Relaxed surfaces of AlGaCo2 (Fm-3m)

Miller indices refer to the conventional cell with roughly a = 5.7 Å. A slab's termination, or an adsorbate's site, needn't be the most stable one. Unless it was free, the lattice is the bulk crystal's, which may come from another functional.

A (110) slab with H added as an adsorbate (Al8Co16Ga8H), relaxed in RPBE with the first 16 atoms held:
33
Lattice="4.0761 5.8115 0 -4.0761 5.8115 0 0 0 20.1341" pbc="T T F"
Ga 0 2.906 5.574
Ga 0 8.717 5.574
Al 0 0 5.671
Al 0 5.811 5.671
Co -2.038 4.339 5.85
Co 2.038 4.339 5.85
Co -2.038 7.284 5.85
Co 2.038 7.284 5.85
Co 0 1.459 7.813
Al -2.038 2.906 7.807
Al 2.038 2.906 7.807
Co 0 4.353 7.813
Ga -2.038 5.811 7.796
Ga 2.038 5.811 7.796
Co 0 7.27 7.813
Co 0 10.164 7.813
Al 0.001 0.012 9.834
Ga -0.001 2.906 9.821
Co -2.038 4.364 9.828
Co 2.039 4.361 9.829
Al 0.001 5.799 9.834
Co -2.037 7.262 9.829
Co 2.038 7.259 9.828
Ga 0.003 8.717 9.837
Co -0.006 1.499 11.827
Co -0.006 4.313 11.827
Co -0.003 7.214 11.785
Co -0.003 10.22 11.785
Al -1.984 8.717 11.939
Al 1.985 8.717 11.939
Ga -2.041 5.813 12.078
Ga 2.035 5.81 12.078
H 0.199 2.906 12.78

A (110) slab with CH3 added as an adsorbate (Al8CCo16Ga8H3), relaxed in RPBE with the first 16 atoms held:
36
Lattice="4.0761 5.8115 0 -4.0761 5.8115 0 0 0 20.1341" pbc="T T F"
Ga 0 2.906 5.574
Ga 0 8.717 5.574
Al 0 0 5.671
Al 0 5.811 5.671
Co -2.038 4.339 5.85
Co 2.038 4.339 5.85
Co -2.038 7.284 5.85
Co 2.038 7.284 5.85
Co 0 1.459 7.813
Al -2.038 2.906 7.807
Al 2.038 2.906 7.807
Co 0 4.353 7.813
Ga -2.038 5.811 7.796
Ga 2.038 5.811 7.796
Co 0 7.27 7.813
Co 0 10.164 7.813
Al 0 0.024 9.844
Ga 0.005 2.906 9.836
Co -2.035 4.357 9.834
Co 2.034 4.376 9.822
Al 0 5.787 9.844
Co -2.042 7.247 9.822
Co 2.042 7.266 9.834
Ga -0.002 8.717 9.824
Co 0.037 7.211 11.772
Co 0.037 10.224 11.772
Co 0.06 1.541 11.884
Co 0.06 4.271 11.884
Al -1.912 8.717 11.874
Al 1.997 8.717 11.937
Ga -2.006 5.808 12.027
Ga 2.07 5.815 12.027
C -0.54 2.906 13.527
H 0.033 2.013 13.885
H 0.033 3.798 13.885
H -1.482 2.906 14.112

A (110) slab with CH3 added as an adsorbate (Al8CCo16Ga8H3), relaxed in RPBE with the first 16 atoms held:
36
Lattice="4.0761 5.8115 0 -4.0761 5.8115 0 0 0 20.1341" pbc="T T F"
Ga 0 2.906 5.574
Ga 0 8.717 5.574
Al 0 0 5.671
Al 0 5.811 5.671
Co -2.038 4.339 5.85
Co 2.038 4.339 5.85
Co -2.038 7.284 5.85
Co 2.038 7.284 5.85
Co 0 1.459 7.813
Al -2.038 2.906 7.807
Al 2.038 2.906 7.807
Co 0 4.353 7.813
Ga -2.038 5.811 7.796
Ga 2.038 5.811 7.796
Co 0 7.27 7.813
Co 0 10.164 7.813
Ga 0 2.908 9.845
Co -2.035 4.373 9.816
Co 2.035 4.373 9.816
Co -2.044 7.251 9.828
Co 2.044 7.251 9.828
Ga 0 8.715 9.827
Al 0 0.023 9.851
Al 0 5.786 9.851
Co 0 7.202 11.785
Co 0 10.224 11.774
Co 0 1.545 11.908
Co 0 4.206 11.929
Al -1.946 8.721 11.878
Al 1.946 8.721 11.878
Ga -2.025 5.799 12.048
Ga 2.025 5.799 12.048
C 0 2.972 13.634
H 0 1.819 13.712
H -0.883 3.249 14.231
H 0.883 3.249 14.231

A (110) slab with CH3 added as an adsorbate (Al8CCo16Ga8H3), relaxed in RPBE with the first 16 atoms held:
36
Lattice="4.0761 5.8115 0 -4.0761 5.8115 0 0 0 20.1341" pbc="T T F"
Ga 0 2.906 5.574
Ga 0 8.717 5.574
Al 0 0 5.671
Al 0 5.811 5.671
Co -2.038 4.339 5.85
Co 2.038 4.339 5.85
Co -2.038 7.284 5.85
Co 2.038 7.284 5.85
Co 0 1.459 7.813
Al -2.038 2.906 7.807
Al 2.038 2.906 7.807
Co 0 4.353 7.813
Ga -2.038 5.811 7.796
Ga 2.038 5.811 7.796
Co 0 7.27 7.813
Co 0 10.164 7.813
Co -2.023 4.365 9.819
Co 2.018 4.366 9.818
Co -2.037 7.261 9.818
Co 2.04 7.262 9.82
Ga 0 8.72 9.828
Al -0.001 11.62 9.816
Ga 0 2.912 9.863
Al 0 5.803 9.868
Co 0.005 1.404 11.777
Co 0.008 7.275 11.793
Co 0.008 10.192 11.76
Al -2.043 2.912 11.941
Al -2.018 8.72 11.931
Co 0.008 4.306 11.956
Ga -2.03 5.804 12.019
Ga 2.042 5.801 12.024
C -0.101 4.087 14.017
H 0.587 3.322 14.4
H -1.103 3.835 14.395
H 0.18 5.059 14.442
